Relaxed structures: ScPt2Ga7

Biaxial strain was applied to ScPt2Ga7 in the (110) plane. Positive strain is tensile. Indices refer to the conventional cell of the ordered crystal (I4/mmm). The atoms and the rest of the lattice relaxed, so that the only stress is the imposed one.

ScPt2Ga7 (I4/mmm), relaxed in PBEsol (VASP):
{"group": "I4/mmm", "cell": {"a": 4.188, "c": 19.474}, "sites": [["Ga", "2b", 0, 0, 0.5], ["Ga", "4d", 0, 0.5, 0.25], ["Ga", "8g", 0, 0.5, 0.1001], ["Pt", "4e", 0, 0, 0.1706], ["Sc", "2a", 0, 0, 0]]}

ScPt2Ga7 (I4/mmm), -2.4% biaxial strain in the (110) plane, relaxed in r2SCAN (VASP):
{"group": "Fmmm", "cell": {"a": 5.806, "b": 6.142, "c": 19.072}, "sites": [["Ga", "4b", 0, 0, 0.5], ["Ga", "8f", 0.25, 0.25, 0.25], ["Ga", "16j", 0.25, 0.25, 0.1007], ["Pt", "8i", 0, 0, 0.1708], ["Sc", "4a", 0, 0, 0]]}

ScPt2Ga7 (I4/mmm), -2.4% biaxial strain in the (110) plane, relaxed in PBEsol (VASP):
{"group": "Fmmm", "cell": {"a": 5.781, "b": 6.115, "c": 19.006}, "sites": [["Ga", "4b", 0, 0, 0.5], ["Ga", "8f", 0.25, 0.25, 0.25], ["Ga", "16j", 0.25, 0.25, 0.1], ["Pt", "8i", 0, 0, 0.1705], ["Sc", "4a", 0, 0, 0]]}

ScPt2Ga7 (I4/mmm), -1.2% biaxial strain in the (110) plane, relaxed in r2SCAN (VASP):
{"group": "Fmmm", "cell": {"a": 5.878, "b": 6.04, "c": 19.306}, "sites": [["Ga", "4b", 0, 0, 0.5], ["Ga", "8f", 0.25, 0.25, 0.25], ["Ga", "16j", 0.25, 0.25, 0.1007], ["Pt", "8i", 0, 0, 0.1708], ["Sc", "4a", 0, 0, 0]]}

ScPt2Ga7 (I4/mmm), -1.2% biaxial strain in the (110) plane, relaxed in PBEsol (VASP):
{"group": "Fmmm", "cell": {"a": 5.852, "b": 6.014, "c": 19.239}, "sites": [["Ga", "4b", 0, 0, 0.5], ["Ga", "8f", 0.25, 0.25, 0.25], ["Ga", "16j", 0.25, 0.25, 0.1], ["Pt", "8i", 0, 0, 0.1706], ["Sc", "4a", 0, 0, 0]]}

ScPt2Ga7 (I4/mmm), +1.2% biaxial strain in the (110) plane, relaxed in r2SCAN (VASP):
{"group": "Fmmm", "cell": {"a": 5.87, "b": 6.02, "c": 19.775}, "sites": [["Ga", "4b", 0, 0, 0.5], ["Ga", "8f", 0.25, 0.25, 0.25], ["Ga", "16j", 0.25, 0.25, 0.101], ["Pt", "8i", 0, 0, 0.171], ["Sc", "4a", 0, 0, 0]]}

ScPt2Ga7 (I4/mmm), +1.2% biaxial strain in the (110) plane, relaxed in PBEsol (VASP):
{"group": "Fmmm", "cell": {"a": 5.841, "b": 5.994, "c": 19.707}, "sites": [["Ga", "4b", 0, 0, 0.5], ["Ga", "8f", 0.25, 0.25, 0.25], ["Ga", "16j", 0.25, 0.25, 0.1002], ["Pt", "8i", 0, 0, 0.1707], ["Sc", "4a", 0, 0, 0]]}

ScPt2Ga7 (I4/mmm), +2.4% biaxial strain in the (110) plane, relaxed in r2SCAN (VASP):
{"group": "Fmmm", "cell": {"a": 5.798, "b": 6.092, "c": 20.01}, "sites": [["Ga", "4b", 0, 0, 0.5], ["Ga", "8f", 0.25, 0.25, 0.25], ["Ga", "16j", 0.25, 0.25, 0.1012], ["Pt", "8i", 0, 0, 0.1711], ["Sc", "4a", 0, 0, 0]]}

ScPt2Ga7 (I4/mmm), +2.4% biaxial strain in the (110) plane, relaxed in PBEsol (VASP):
{"group": "Fmmm", "cell": {"a": 5.768, "b": 6.065, "c": 19.94}, "sites": [["Ga", "4b", 0, 0, 0.5], ["Ga", "8f", 0.25, 0.25, 0.25], ["Ga", "16j", 0.25, 0.25, 0.1004], ["Pt", "8i", 0, 0, 0.1708], ["Sc", "4a", 0, 0, 0]]}

ScPt2Ga7 (I4/mmm), +2.4% biaxial strain in the (110) plane, other dimensions held, relaxed in r2SCAN (VASP):
{"group": "Fmmm", "cell": {"a": 5.949, "b": 6.092, "c": 20.01}, "sites": [["Ga", "4b", 0, 0, 0.5], ["Ga", "8f", 0.25, 0.25, 0.25], ["Ga", "16j", 0.25, 0.25, 0.102], ["Pt", "8i", 0, 0, 0.171], ["Sc", "4a", 0, 0, 0]]}

ScPt2Ga7 (I4/mmm), +2.4% biaxial strain in the (110) plane, other dimensions held, relaxed in PBEsol (VASP):
{"group": "Fmmm", "cell": {"a": 5.923, "b": 6.065, "c": 19.94}, "sites": [["Ga", "4b", 0, 0, 0.5], ["Ga", "8f", 0.25, 0.25, 0.25], ["Ga", "16j", 0.25, 0.25, 0.1012], ["Pt", "8i", 0, 0, 0.1707], ["Sc", "4a", 0, 0, 0]]}
